Relaxed structures from a DFT study of Y on In's site at the I2 stacking fault on (0001) in InN (P63mc)

They can include metastable forms and reference structures, such as a clean host or a free molecule. Learned potentials proposed many of the starting structures, and made any amorphous part.

A guest at one site (In95N96Y), relaxed in r2SCAN:
192
Lattice="10.6427 -6.1446 0 0 12.2892 0 -1.7738 -1.0241 22.9259" pbc="T T T"
N 5.321 -3.072 2.149
N 8.87 -3.073 2.148
N 3.548 0 2.15
N 7.095 -0.001 2.15
N 1.774 3.072 2.15
N 5.321 3.072 2.149
N 8.868 3.072 2.147
N 0.001 6.143 2.149
N 3.547 6.144 2.15
N 7.095 6.143 2.147
N 1.774 9.217 2.148
N 0 -0.001 2.151
In 8.867 -5.121 2.84
In 3.547 -2.048 2.843
In 7.096 -2.05 2.84
In 1.774 1.024 2.843
In 5.321 1.024 2.843
In 8.87 1.024 2.84
In 0 4.095 2.843
In 3.548 4.096 2.843
In 7.095 4.096 2.842
In 1.773 7.169 2.84
In 5.322 7.169 2.84
In -0.001 10.239 2.84
N 8.865 -5.121 5.007
N 7.097 -2.052 5.007
N 3.547 -2.048 5.01
N 1.773 1.023 5.011
N 5.322 1.023 5.011
N 8.873 1.024 5.006
N 0.001 4.095 5.01
N 3.547 4.097 5.011
N 7.094 4.095 5.01
N 1.772 7.171 5.007
N 5.323 7.171 5.006
N -0.002 10.237 5.007
In 5.322 -3.071 5.703
In 8.87 -3.075 5.704
In -0.005 -0.004 5.693
In 3.548 0 5.705
In 7.1 -0.004 5.693
In 1.774 3.071 5.705
In 5.321 3.071 5.704
In 8.867 3.07 5.704
In 0.002 6.143 5.703
In 3.548 6.15 5.693
In 7.093 6.143 5.704
In 1.773 9.218 5.704
N 5.323 -3.067 7.871
N 8.874 -3.077 7.871
N -0.014 -0.009 7.856
N 3.548 0.003 7.873
N 7.11 -0.009 7.856
N 1.777 3.07 7.872
N 5.318 3.07 7.872
N 8.865 3.068 7.871
N 0.006 6.142 7.871
N 7.09 6.142 7.871
N 3.548 6.161 7.856
N 1.773 9.222 7.871
In 8.864 -5.125 8.567
In 7.102 -2.051 8.567
In 3.548 -2.045 8.571
In 1.754 1.012 8.554
In 5.342 1.012 8.554
In 8.874 1.019 8.568
In 0.004 4.094 8.571
In 3.548 4.119 8.554
In 7.092 4.094 8.571
In 1.775 7.175 8.568
In 5.321 7.175 8.568
In -0.006 10.238 8.567
N 8.852 -5.128 10.741
N 7.111 -2.059 10.741
N 3.548 -2.043 10.746
N 1.717 0.991 10.721
N 5.379 0.991 10.721
N 8.886 1.017 10.741
N 0.005 4.094 10.746
N 7.091 4.094 10.746
N 3.548 4.163 10.721
N 1.773 7.187 10.741
N 5.324 7.187 10.741
N -0.015 10.23 10.741
In 1.754 -1.041 11.443
In 5.342 -1.04 11.443
In 8.875 -1.027 11.449
In -0.024 2.04 11.443
Y 3.548 2.048 11.45
In 7.12 2.039 11.443
In 1.77 5.146 11.443
In 5.326 5.146 11.443
In 8.864 5.117 11.449
In 3.548 8.199 11.449
In 7.096 -4.096 11.451
In 0 8.193 11.451
N 7.095 -4.096 13.625
N 1.775 -1.025 13.622
N 5.321 -1.025 13.622
N 8.868 -1.023 13.624
N 7.096 2.05 13.622
N 0 2.05 13.622
N 1.773 5.121 13.622
N 5.323 5.121 13.622
N 8.87 5.122 13.624
N 0 8.193 13.625
N 3.548 8.192 13.624
N 3.548 2.049 13.697
In 5.321 -3.073 14.325
In 8.869 -3.071 14.325
In 0.002 0.001 14.324
In 3.548 -0.01 14.349
In 7.094 0.001 14.324
In 1.765 3.078 14.349
In 5.33 3.078 14.349
In 8.87 3.073 14.325
In -0.001 6.145 14.325
In 3.548 6.143 14.324
In 7.096 6.145 14.325
In 1.774 9.216 14.325
N 5.322 -3.073 16.492
N 8.868 -3.072 16.492
N 0.001 0.001 16.492
N 3.548 -0.008 16.511
N 7.095 0.001 16.492
N 1.767 3.077 16.511
N 5.329 3.077 16.511
N 8.87 3.073 16.492
N -0.001 6.146 16.492
N 3.548 6.145 16.492
N 7.096 6.146 16.492
N 1.774 9.216 16.492
In 7.095 -4.096 17.186
In 1.77 -1.027 17.193
In 5.326 -1.027 17.193
In 8.869 -1.024 17.186
In -0.005 2.047 17.193
In 3.548 2.049 17.18
In 7.1 2.047 17.193
In 1.773 5.126 17.193
In 5.323 5.126 17.193
In 8.869 5.121 17.186
In 0 8.193 17.186
In 3.548 8.193 17.186
N 7.095 -4.096 19.354
N 1.772 -1.025 19.359
N 5.323 -1.025 19.359
N 8.869 -1.024 19.353
N -0.002 2.047 19.359
N 3.547 2.048 19.351
N 7.097 2.047 19.359
N 1.774 5.122 19.359
N 5.321 5.123 19.359
N 8.869 5.121 19.353
N 0 8.193 19.354
N 3.548 8.193 19.353
In 5.321 -3.073 20.049
In 8.868 -3.072 20.048
In 3.547 0.001 20.046
In 1.774 3.072 20.046
In 5.32 3.072 20.045
In 8.87 3.073 20.049
In -0.001 6.145 20.049
In 7.096 6.145 20.049
In 1.774 9.216 20.048
In -0.001 -0.001 20.051
In 7.096 -0.001 20.05
In 3.547 6.146 20.05
N 5.321 -3.073 22.216
N 8.869 -3.073 22.215
N -0.001 -0.001 22.217
N 3.547 0 22.214
N 7.095 -0.001 22.217
N 1.774 3.072 22.214
N 5.321 3.072 22.213
N 8.869 3.073 22.216
N -0.001 6.144 22.216
N 3.547 6.145 22.217
N 7.096 6.144 22.216
N 1.774 9.217 22.215
In 7.095 -4.097 22.908
In 1.774 -1.024 22.908
In 5.321 -1.024 22.908
In 8.869 -1.025 22.908
In 0 2.048 22.908
In 3.547 2.048 22.907
In 7.094 2.048 22.906
In 1.773 5.12 22.908
In 5.321 5.119 22.906
In 8.869 5.12 22.91
In 0 8.193 22.908
In 3.547 8.193 22.908

A guest at one site (In95N96Y), relaxed in r2SCAN:
192
Lattice="10.6427 -6.1446 0 0 12.2892 0 -1.7738 -1.0241 22.9259" pbc="T T T"
N 5.324 -3.073 2.144
N 8.867 -3.071 2.144
N 7.097 -0.002 2.144
N 5.324 3.073 2.144
N 8.867 3.071 2.144
N 0.001 6.146 2.144
N 3.547 6.146 2.144
N 7.094 6.143 2.144
N 1.774 9.214 2.144
N 0.004 0.002 2.159
N 3.544 0.002 2.158
N 1.774 3.068 2.158
In 8.865 -5.119 2.836
In 3.548 -2.053 2.836
In 7.095 -2.048 2.841
In 5.326 1.026 2.836
In 8.869 1.024 2.838
In -0.004 4.099 2.836
In 3.552 4.099 2.836
In 7.096 4.096 2.841
In 1.774 7.168 2.841
In 5.322 7.168 2.838
In 0 10.236 2.836
In 1.774 1.024 2.87
N 8.857 -5.117 5
N 3.551 -2.061 5.001
N 7.096 -2.049 5.009
N 5.334 1.028 5
N 8.869 1.024 5.004
N -0.009 4.105 5
N 3.557 4.105 5
N 7.095 4.096 5.009
N 1.774 7.169 5.009
N 5.322 7.168 5.004
N -0.002 10.228 5
N 1.774 1.024 5.054
In 5.326 -3.077 5.703
In 8.87 -3.073 5.704
In -0.029 -0.017 5.691
In 3.577 -0.017 5.691
In 7.101 -0.002 5.703
In 1.774 3.105 5.691
In 5.321 3.072 5.704
In 8.865 3.068 5.703
In -0.001 6.15 5.703
In 3.55 6.15 5.703
In 7.09 6.143 5.703
In 1.774 9.217 5.704
N -0.069 -0.04 7.85
N 3.618 -0.04 7.85
N 1.774 3.152 7.85
N 5.338 -3.086 7.87
N 8.876 -3.076 7.873
N 7.115 -0.008 7.87
N 5.316 3.069 7.873
N 8.853 3.059 7.87
N 7.077 6.137 7.87
N -0.003 6.165 7.87
N 3.552 6.165 7.87
N 1.775 9.224 7.873
Y 1.774 1.024 8.534
In 8.842 -5.129 8.568
In 3.57 -2.068 8.568
In 7.102 -2.052 8.57
In 5.35 1.015 8.568
In 8.87 1.024 8.578
In -0.006 4.125 8.568
In 3.555 4.125 8.568
In 7.09 4.093 8.57
In 1.775 7.175 8.57
In 5.322 7.168 8.578
In -0.021 10.221 8.568
N 8.868 -5.119 10.746
N 3.548 -2.05 10.746
N 7.095 -2.048 10.745
N 5.324 1.026 10.746
N -0.001 4.097 10.746
N 3.551 4.097 10.746
N 7.097 4.097 10.745
N 1.775 7.168 10.745
N 0.002 10.239 10.746
N 1.775 1.024 10.789
N 8.87 1.024 10.751
N 5.322 7.169 10.751
In 5.321 -1.023 11.449
In 1.775 5.119 11.449
In 8.871 5.121 11.448
In 7.096 -4.095 11.452
In 1.775 -1.028 11.467
In 8.868 -1.024 11.452
In -0.002 2.05 11.467
In 3.552 2.05 11.468
In 7.096 2.05 11.452
In 5.324 5.12 11.452
In 0.002 8.192 11.452
In 3.547 8.192 11.452
N 7.095 -4.095 13.625
N 1.774 -1.031 13.637
N 5.321 -1.023 13.623
N 8.868 -1.024 13.626
N 7.097 2.05 13.626
N -0.005 2.052 13.637
N 3.554 2.052 13.638
N 1.774 5.12 13.623
N 5.324 5.121 13.626
N 8.871 5.121 13.623
N 0.001 8.191 13.625
N 3.548 8.191 13.626
In 5.32 -3.072 14.324
In 8.865 -3.069 14.331
In 0.001 0 14.327
In 3.548 0 14.327
In 7.094 0.001 14.324
In 1.774 3.072 14.327
In 5.327 3.075 14.331
In 8.871 3.073 14.324
In 0 6.143 14.324
In 3.549 6.143 14.324
In 7.097 6.146 14.324
In 1.774 9.211 14.331
N 5.321 -3.072 16.492
N 8.868 -3.072 16.497
N 0 0 16.494
N 3.548 0 16.494
N 7.095 0 16.492
N 1.774 3.072 16.494
N 5.323 3.073 16.497
N 8.87 3.073 16.491
N 0 6.144 16.492
N 3.548 6.144 16.492
N 7.096 6.145 16.491
N 1.774 9.215 16.497
In 7.095 -4.097 17.187
In 1.774 -1.024 17.186
In 5.322 -1.024 17.186
In 8.869 -1.023 17.186
In 0 2.048 17.186
In 3.548 2.048 17.186
In 7.097 2.048 17.186
In 1.774 5.12 17.186
In 5.323 5.122 17.186
In 8.869 5.121 17.186
In 0 8.192 17.187
In 3.548 8.192 17.186
N 7.096 -4.097 19.355
N 1.773 -1.024 19.353
N 5.321 -1.024 19.353
N 8.869 -1.025 19.353
N 0 2.047 19.353
N 3.547 2.048 19.354
N 7.097 2.048 19.353
N 1.774 5.12 19.353
N 5.323 5.121 19.353
N 8.87 5.121 19.353
N 0 8.193 19.355
N 3.547 8.193 19.353
In 5.322 -3.072 20.044
In 8.87 -3.073 20.047
In 0 0 20.048
In 3.547 -0.001 20.047
In 7.095 0 20.045
In 1.773 3.071 20.047
In 5.322 3.072 20.043
In 8.869 3.073 20.048
In 0 6.144 20.044
In 3.548 6.144 20.045
In 7.097 6.144 20.048
In 1.774 9.218 20.047
N 5.322 -3.073 22.211
N 8.871 -3.074 22.215
N 0 0 22.215
N 3.546 -0.002 22.215
N 7.095 0 22.212
N 1.772 3.071 22.215
N 5.321 3.072 22.21
N 8.869 3.074 22.216
N 0 6.144 22.211
N 3.548 6.144 22.212
N 7.097 6.143 22.216
N 1.774 9.219 22.215
In 7.095 -4.096 22.904
In -1.771 -1.023 22.914
In 1.772 -1.023 22.914
In 5.322 -1.025 22.904
In 0 2.045 22.914
In 3.548 2.048 22.903
In 7.094 2.048 22.904
In -1.773 5.121 22.904
In 1.774 5.121 22.904
In 5.321 5.119 22.904
In 0 8.192 22.904
In 3.549 8.192 22.904

A guest at one site (In95N96Y), relaxed in r2SCAN:
192
Lattice="10.6427 -6.1446 0 0 12.2892 0 -1.7738 -1.0241 22.9259" pbc="T T T"
N 0.001 0 2.149
N 3.548 -0.001 2.15
N 1.774 3.072 2.15
N 5.323 -3.073 2.152
N 8.869 -3.072 2.153
N 7.096 -0.001 2.151
N 5.322 3.072 2.154
N 8.869 3.072 2.152
N 0.001 6.145 2.152
N 3.548 6.145 2.151
N 7.095 6.144 2.152
N 1.775 9.216 2.153
In 8.87 -5.121 2.843
In 3.549 -2.048 2.844
In 7.096 -2.048 2.845
In 1.774 1.024 2.842
In 5.322 1.023 2.843
In 8.869 1.024 2.845
In 0.001 4.096 2.844
In 3.547 4.097 2.843
In 7.096 4.096 2.846
In 1.775 7.168 2.845
In 5.322 7.168 2.845
In 0 10.241 2.843
N 8.87 -5.121 5.01
N 3.549 -2.049 5.012
N 7.097 -2.048 5.012
N 1.774 1.024 5.01
N 5.322 1.022 5.01
N 8.868 1.024 5.011
N 0.001 4.097 5.012
N 3.547 4.097 5.01
N 7.095 4.096 5.013
N 1.776 7.169 5.012
N 5.322 7.167 5.011
N 0.001 10.241 5.01
In 5.324 -3.074 5.703
In 8.87 -3.073 5.703
In 0.001 0 5.704
In 3.548 0 5.703
In 7.096 0 5.707
In 1.775 3.072 5.703
In 5.32 3.071 5.702
In 8.87 3.072 5.704
In 0.001 6.146 5.703
In 3.548 6.144 5.707
In 7.096 6.145 5.704
In 1.774 9.217 5.703
N 5.328 -3.076 7.869
N 8.871 -3.073 7.87
N 0.001 0 7.871
N 3.548 -0.001 7.87
N 7.096 0 7.875
N 1.774 3.071 7.87
N 5.317 3.069 7.868
N 8.87 3.073 7.871
N 3.549 6.144 7.875
N 7.097 6.144 7.871
N 0.001 6.151 7.869
N 1.775 9.218 7.87
In 8.871 -5.121 8.568
In 3.553 -2.051 8.558
In 7.099 -2.05 8.569
In 1.774 1.024 8.568
In 5.32 1.023 8.569
In 8.87 1.027 8.57
In 0.001 4.102 8.558
In 3.546 4.095 8.57
In 7.091 4.093 8.558
In 1.775 7.171 8.569
In 5.325 7.167 8.57
In 0.001 10.242 8.568
N 8.873 -5.122 10.742
N 3.563 -2.056 10.727
N 7.102 -2.051 10.743
N 1.772 1.022 10.742
N 5.317 1.02 10.743
N 8.869 1.031 10.743
N 0.001 4.113 10.727
N 3.543 4.094 10.743
N 7.082 4.088 10.727
N 1.776 7.175 10.743
N 5.328 7.165 10.743
N 0.001 10.245 10.742
In 7.1 -4.099 11.45
In 1.795 -1.036 11.431
In 5.328 -1.028 11.444
In 8.871 -1.017 11.444
In 3.544 2.046 11.45
In 7.09 2.046 11.444
In 0.001 2.072 11.431
In 1.774 5.127 11.444
In 5.317 5.116 11.444
In 8.85 5.109 11.43
In 0.001 8.198 11.45
In 3.555 8.191 11.444
N 7.103 -4.1 13.625
N 1.832 -1.058 13.598
N 5.34 -1.033 13.617
N 8.868 -1.004 13.617
N 3.542 2.044 13.625
N 7.079 2.037 13.617
N 0.001 2.115 13.598
N 1.776 5.141 13.617
N 5.304 5.112 13.617
N 8.811 5.087 13.597
N 0.001 8.201 13.625
N 3.565 8.182 13.617
In 5.329 -3.076 14.323
In 8.868 -3.044 14.316
Y 0 0 14.324
In 3.573 -0.012 14.316
In 7.096 0 14.325
In 1.776 3.1 14.316
In 5.315 3.068 14.323
In 8.846 3.057 14.316
In 3.548 6.145 14.326
In 7.071 6.132 14.316
In 0.001 6.152 14.323
In 1.798 9.201 14.316
N 5.323 -3.073 16.491
N 8.871 -3.071 16.489
N 3.549 -0.002 16.489
N 7.096 0 16.493
N 1.773 3.074 16.489
N 5.321 3.072 16.491
N 8.867 3.073 16.489
N 0.001 6.145 16.491
N 3.548 6.144 16.493
N 7.095 6.142 16.489
N 1.776 9.217 16.489
N 0.001 0 16.561
In 7.098 -4.098 17.182
In 1.783 -1.029 17.212
In 5.323 -1.025 17.187
In 8.87 -1.023 17.187
In 3.546 2.047 17.182
In 7.094 2.048 17.187
In 0.001 2.058 17.212
In 1.774 5.122 17.187
In 5.321 5.12 17.187
In 8.861 5.115 17.212
In 0.001 8.195 17.182
In 3.549 8.192 17.187
N 7.097 -4.097 19.352
N 1.781 -1.028 19.374
N 5.323 -1.025 19.355
N 8.869 -1.023 19.355
N 3.547 2.048 19.352
N 7.095 2.048 19.355
N 0 2.056 19.374
N 1.774 5.121 19.355
N 5.321 5.12 19.355
N 8.863 5.116 19.374
N 0.001 8.194 19.352
N 3.549 8.192 19.355
In 5.323 -3.073 20.047
In 0 0 20.044
In 7.096 0 20.048
In 5.321 3.072 20.047
In 0 6.145 20.047
In 3.548 6.144 20.048
In 8.865 -3.069 20.055
In 3.553 0.002 20.055
In 1.779 3.075 20.055
In 8.869 3.067 20.055
In 7.091 6.147 20.055
In 1.775 9.211 20.055
N 5.322 -3.073 22.215
N 8.867 -3.071 22.221
N 0 0 22.215
N 3.55 0.001 22.221
N 7.096 0 22.216
N 1.776 3.073 22.221
N 5.322 3.072 22.215
N 8.869 3.07 22.221
N 0 6.144 22.215
N 3.548 6.144 22.216
N 7.094 6.145 22.221
N 1.774 9.214 22.221
In 3.549 -4.097 22.911
In 7.094 -4.096 22.913
In -1.773 -1.024 22.907
In 1.774 -1.024 22.908
In 5.323 -1.025 22.91
In 0 2.047 22.908
In 3.549 2.049 22.913
In 7.094 2.047 22.911
In -1.773 5.122 22.911
In 1.774 5.122 22.91
In 5.321 5.119 22.911
In 0.001 8.191 22.913

A guest at one site (In95N96Y), relaxed in r2SCAN:
192
Lattice="10.6427 -6.1446 0 0 12.2892 0 -1.7738 -1.0241 22.9259" pbc="T T T"
In 0 0.001 0.008
N 5.321 -3.071 2.147
N 8.867 -3.059 2.139
N 3.56 -0.003 2.139
N 7.096 0.001 2.142
N 1.777 3.086 2.139
N 5.323 3.074 2.147
N 8.86 3.064 2.139
N 0 6.144 2.147
N 3.548 6.145 2.142
N 7.083 6.141 2.139
N 1.784 9.209 2.139
N 0 0.001 2.192
In 8.84 -5.103 2.83
In 3.547 -2.047 2.843
In 7.091 -2.043 2.841
In 1.803 1.041 2.829
In 5.328 1.026 2.841
In 8.868 1.019 2.841
In 0 4.096 2.843
In 3.552 4.101 2.841
In 7.096 4.098 2.843
In 1.776 7.163 2.841
In 5.316 7.171 2.841
In 0 10.208 2.83
N 8.799 -5.079 4.988
N 3.54 -2.043 5.014
N 7.078 -2.034 5.008
N 5.342 1.033 5.008
N 8.866 1.003 5.008
N 1.844 1.065 4.988
N 0 4.088 5.014
N 3.565 4.111 5.008
N 7.103 4.101 5.014
N 1.777 7.147 5.008
N 5.301 7.178 5.008
N 0 10.16 4.988
In 5.315 -3.068 5.705
In 8.845 -3.052 5.703
Y 0 0.001 5.67
In 3.576 0.012 5.703
In 7.095 0.001 5.713
In 8.865 3.043 5.703
In 1.798 3.092 5.703
In 5.328 3.077 5.705
In 0 6.138 5.705
In 3.548 6.145 5.713
In 7.067 6.157 5.703
In 1.779 9.187 5.703
N 5.321 -3.071 7.874
N 8.867 -3.072 7.875
N 0 0.001 7.915
N 3.549 0.003 7.875
N 7.095 0.001 7.881
N 1.777 3.073 7.875
N 5.323 3.074 7.874
N 8.871 3.071 7.875
N 0 6.144 7.874
N 3.548 6.145 7.881
N 7.094 6.148 7.875
N 1.773 9.215 7.875
In 8.866 -5.118 8.591
In 3.546 -2.047 8.569
In 7.093 -2.048 8.576
In 1.777 1.027 8.592
In 5.322 1.027 8.576
In 8.871 1.023 8.576
In 0 4.095 8.569
In 3.55 4.096 8.576
In 7.097 4.098 8.569
In 1.773 7.168 8.576
In 5.321 7.171 8.576
In 0 10.238 8.591
N 3.546 -2.047 10.745
N 7.093 -2.047 10.749
N 5.323 1.026 10.749
N 8.87 1.022 10.749
N 0 4.095 10.745
N 3.55 4.097 10.749
N 7.097 4.098 10.744
N 1.773 7.167 10.749
N 5.32 7.171 10.749
N 8.863 -5.117 10.762
N 1.78 1.028 10.762
N 0 10.235 10.762
In 5.319 -1.023 11.45
In 7.097 2.05 11.45
In 1.774 5.119 11.45
In 5.324 5.122 11.45
In 7.09 -4.093 11.457
In 1.774 -1.024 11.454
In 8.869 -1.026 11.45
In 0 2.049 11.454
In 3.553 2.052 11.458
In 8.869 5.121 11.454
In 0 8.188 11.457
In 3.546 8.195 11.45
N 7.093 -4.095 13.629
N 1.774 -1.024 13.627
N 5.32 -1.023 13.624
N 8.869 -1.025 13.624
N 0 2.049 13.627
N 3.55 2.05 13.63
N 7.096 2.049 13.623
N 1.774 5.12 13.624
N 5.322 5.121 13.623
N 8.868 5.12 13.627
N 0 8.191 13.629
N 3.546 8.194 13.624
In 5.319 -3.071 14.325
In 8.868 -3.073 14.326
In -0.001 0 14.325
In 3.547 0 14.325
In 7.095 0.001 14.322
In 1.774 3.072 14.325
In 5.324 3.074 14.326
In 8.869 3.072 14.326
In 0 6.143 14.325
In 3.548 6.144 14.322
In 7.095 6.145 14.326
In 1.773 9.217 14.326
N 5.321 -3.072 16.492
N 8.869 -3.073 16.493
N -0.001 0 16.492
N 3.547 0 16.492
N 7.095 0.001 16.49
N 1.773 3.072 16.492
N 5.323 3.074 16.493
N 8.869 3.073 16.492
N 0 6.145 16.492
N 3.548 6.144 16.49
N 7.095 6.144 16.492
N 1.773 9.217 16.493
In 7.095 -4.097 17.186
In 1.773 -1.023 17.186
In 5.321 -1.023 17.183
In 8.868 -1.024 17.182
In 0 2.047 17.186
In 3.548 2.049 17.182
In 7.096 2.049 17.186
In 1.774 5.121 17.183
In 5.322 5.122 17.186
In 8.869 5.121 17.187
In -0.001 8.193 17.186
In 3.547 8.193 17.182
N 5.322 -1.024 19.35
N 8.869 -1.024 19.349
N 3.548 2.049 19.348
N 1.774 5.121 19.35
N 3.547 8.193 19.349
N 7.095 -4.098 19.354
N 1.772 -1.022 19.354
N 0 2.046 19.354
N 7.097 2.049 19.354
N 5.323 5.122 19.354
N 8.869 5.121 19.354
N -0.002 8.194 19.354
In 5.32 -3.072 20.042
In 8.869 -3.071 20.042
In 3.548 0.001 20.042
In 7.096 0 20.043
In 1.775 3.073 20.042
In 5.321 3.072 20.042
In -0.001 6.144 20.042
In 3.547 6.146 20.043
In 1.774 9.217 20.042
In -0.002 -0.001 20.053
In 8.869 3.075 20.052
In 7.097 6.144 20.052
N 5.319 -3.071 22.209
N 8.869 -3.07 22.208
N -0.004 -0.002 22.223
N 3.549 0.002 22.209
N 7.096 -0.002 22.209
N 1.776 3.073 22.209
N 5.32 3.072 22.208
N 8.869 3.077 22.223
N -0.001 6.143 22.209
N 3.546 6.147 22.209
N 7.099 6.143 22.223
N 1.776 9.216 22.208
In 3.548 -4.096 22.906
In 7.095 -4.091 22.9
In 1.778 -1.026 22.9
In 5.321 -1.024 22.902
In 8.869 -1.024 22.906
In 3.548 2.049 22.906
In 7.091 2.046 22.9
In 0.001 2.053 22.9
In 1.774 5.121 22.902
In 5.317 5.119 22.9
In 0.004 8.191 22.9

A guest at one site (In95N96Y), relaxed in r2SCAN:
192
Lattice="10.6427 -6.1446 0 0 12.2892 0 -1.7738 -1.0241 22.9259" pbc="T T T"
In 3.552 -0.003 0.002
In 1.774 3.078 0.002
In 10.638 6.142 0.002
N 5.323 -3.072 2.154
N 8.87 -3.073 2.151
N -0.005 -0.003 2.166
N 3.553 -0.003 2.166
N 7.097 0 2.155
N 1.774 3.079 2.166
N 5.321 3.072 2.151
N 8.869 3.072 2.154
N 0.001 6.146 2.154
N 3.548 6.146 2.155
N 7.095 6.144 2.154
N 1.774 9.218 2.151
In 7.097 -2.049 2.847
In 1.774 1.024 2.842
In 8.87 1.024 2.847
In 7.095 4.096 2.847
In 1.774 7.17 2.847
In 5.322 7.169 2.847
In 8.866 -5.119 2.851
In 3.549 -2.052 2.851
In 5.325 1.026 2.851
In -0.002 4.099 2.851
In 3.551 4.099 2.851
In 0 10.238 2.851
N 8.868 -5.12 5.018
N 3.548 -2.049 5.018
N 7.096 -2.049 5.015
N 1.774 1.024 5.012
N 5.323 1.025 5.018
N 8.87 1.024 5.015
N -0.001 4.097 5.018
N 3.549 4.097 5.018
N 7.096 4.097 5.014
N 1.774 7.169 5.015
N 5.322 7.169 5.015
N 0.001 10.24 5.018
In 5.322 -3.072 5.709
In 8.869 -3.072 5.711
In 0.001 0.001 5.707
In 3.547 0.001 5.707
In 7.097 0 5.708
In 1.774 3.071 5.707
In 5.323 3.073 5.711
In 8.869 3.072 5.71
In 0.001 6.145 5.709
In 3.548 6.146 5.708
In 7.096 6.144 5.71
In 1.774 9.217 5.711
N 5.321 -3.071 7.876
N 8.87 -3.073 7.877
N 0.001 0 7.875
N 3.548 0.001 7.875
N 7.096 0 7.874
N 1.775 3.072 7.874
N 5.324 3.074 7.877
N 8.87 3.073 7.876
N 0.001 6.143 7.876
N 3.548 6.145 7.874
N 7.096 6.145 7.876
N 1.774 9.217 7.877
In 8.87 -5.121 8.574
In 3.547 -2.047 8.573
In 7.096 -2.048 8.571
In 1.774 1.024 8.573
In 5.322 1.024 8.569
In 8.87 1.024 8.57
In 0.001 4.095 8.573
In 3.548 4.097 8.569
In 7.097 4.098 8.574
In 1.775 7.169 8.571
In 5.322 7.169 8.57
In 0.001 10.242 8.574
N 8.871 -5.121 10.747
N 3.545 -2.046 10.746
N 7.096 -2.047 10.743
N 1.774 1.024 10.747
N 5.323 1.024 10.742
N 8.87 1.024 10.743
N 0.001 4.093 10.746
N 3.548 4.097 10.742
N 7.099 4.099 10.748
N 1.775 7.169 10.743
N 5.322 7.169 10.743
N 0.001 10.242 10.747
In 7.095 -4.095 11.444
In 5.322 -1.024 11.445
In 8.87 -1.024 11.445
In 3.549 2.049 11.443
In 7.096 2.049 11.444
In 1.774 5.121 11.445
In 5.322 5.121 11.444
In 0.001 8.192 11.444
In 3.549 8.194 11.444
In 1.772 -1.022 11.454
In 0.001 2.046 11.454
In 8.872 5.122 11.455
N 7.094 -4.095 13.616
N 1.771 -1.022 13.63
N 5.323 -1.025 13.617
N 8.87 -1.022 13.617
N 0.001 2.045 13.63
N 3.55 2.05 13.615
N 7.094 2.048 13.617
N 1.774 5.123 13.617
N 5.321 5.12 13.617
N 8.873 5.123 13.631
N 0.001 8.191 13.616
N 3.55 8.193 13.617
In 5.322 -3.072 14.319
In 8.866 -3.069 14.315
In 0.001 0.001 14.347
In 3.552 0.003 14.314
In 7.096 0 14.316
In 1.778 3.075 14.315
In 5.322 3.073 14.319
In 8.869 3.068 14.315
In 0.001 6.145 14.319
In 3.548 6.145 14.316
In 7.092 6.147 14.315
In 1.775 9.213 14.315
N 5.323 -3.073 16.486
N 8.86 -3.063 16.479
N 0 0 16.531
N 3.56 0.004 16.479
N 7.096 0 16.482
N 1.784 3.081 16.479
N 5.321 3.072 16.486
N 8.867 3.06 16.479
N 0 6.146 16.486
N 3.548 6.145 16.482
N 7.083 6.149 16.479
N 1.777 9.205 16.479
In 7.096 -4.096 17.183
In 1.802 -1.04 17.17
In 5.328 -1.026 17.18
In 8.868 -1.018 17.18
In 3.547 2.048 17.183
In 7.091 2.044 17.18
In 0.001 2.081 17.17
In 1.776 5.127 17.18
In 5.316 5.119 17.18
In 8.841 5.104 17.169
In 0 8.194 17.183
In 3.553 8.189 17.18
N 1.843 -1.064 19.329
N 5.342 -1.032 19.347
N 8.866 -1.002 19.347
N 7.078 2.035 19.347
N 0 2.129 19.329
N 1.777 5.143 19.347
N 5.301 5.112 19.347
N 8.799 5.08 19.328
N 3.566 8.179 19.347
N 7.103 -4.1 19.353
N 3.541 2.044 19.353
N 0 8.201 19.353
In 5.328 -3.076 20.045
In 8.864 -3.042 20.042
Y 0 0 20.014
In 3.576 -0.011 20.042
In 1.779 3.103 20.042
In 5.315 3.069 20.045
In 8.845 3.053 20.042
In 7.067 6.134 20.042
In 0 6.152 20.045
In 1.798 9.198 20.042
In 7.095 0 20.053
In 3.548 6.145 20.053
N 5.322 -3.073 22.215
N 8.87 -3.07 22.215
N 3.549 -0.002 22.215
N 7.095 0 22.22
N 1.773 3.075 22.215
N 5.321 3.072 22.215
N 8.867 3.072 22.214
N 0 6.145 22.215
N 3.548 6.145 22.22
N 7.094 6.143 22.214
N 1.776 9.216 22.214
N 0 0 22.259
In 3.55 -4.096 22.913
In 7.097 -4.097 22.907
In 5.322 -1.025 22.913
In 3.546 2.047 22.907
In 7.094 2.048 22.913
In -1.773 5.122 22.913
In 1.773 5.122 22.913
In 5.321 5.119 22.913
In 0 8.195 22.907
